Relaxed structures: Cmcm YGe(001) on Fm-3m TiN(100)

4 cells of YGe(001) on 10 of TiN(100), with [100] along [001]; the film is strained by −1.0% and −1.0% in the plane and +0.9% along its normal. The learned potential PET-MAD placed the film on the substrate, for up to three pairs of terminations. DFT then relaxed up to 6 Å on each side of the interface, with the rest of the substrate held and the rest of the film rigid, and the same atoms of each slab alone.

The strained slab of Cmcm YGe(001) alone (24 Ge and 24 Y atoms), relaxed in r2SCAN+rVV10:
48
Lattice="2.9929 2.9929 0 -14.9645 14.9645 0 0 0 24" pbc="T T F"
Ge 0.065 5.896 6.932
Ge -5.173 8.141 6.932
Ge -7.417 13.379 6.932
Ge -12.655 15.623 6.932
Y 2.325 3.638 7.007
Y -2.913 5.882 7.007
Y -5.158 11.12 7.007
Y -10.395 13.365 7.007
Ge 1.233 1.736 8.97
Y -0.862 3.831 8.965
Ge -1.011 6.974 8.97
Y -3.106 9.068 8.965
Ge -6.249 9.219 8.97
Y -8.344 11.313 8.965
Ge -8.493 14.456 8.97
Y -10.589 16.551 8.965
Y 2.306 3.656 10.992
Ge 0.254 5.708 11.005
Y -2.931 5.901 10.992
Ge -4.983 7.952 11.005
Y -5.176 11.138 10.992
Ge -7.228 13.19 11.005
Y -10.414 13.383 10.992
Ge -12.466 15.435 11.005
Ge 1.208 1.761 12.972
Y -0.864 3.833 12.988
Ge -1.036 6.998 12.972
Y -3.109 9.071 12.988
Ge -6.274 9.243 12.972
Y -8.346 11.316 12.988
Ge -8.519 14.481 12.972
Y -10.591 16.553 12.988
Y 2.314 3.647 15.014
Ge 0.238 5.727 15.012
Y -2.924 5.891 15.014
Ge -5 7.971 15.012
Y -5.168 11.129 15.014
Ge -7.245 13.209 15.012
Y -10.406 13.374 15.014
Ge -12.482 15.454 15.012
Ge 1.366 1.599 17.031
Y -0.886 3.857 16.987
Ge -0.879 6.836 17.031
Ge -6.116 9.081 17.031
Y -3.131 9.094 16.987
Y -8.368 11.339 16.987
Ge -8.361 14.319 17.031
Y -10.613 16.577 16.987
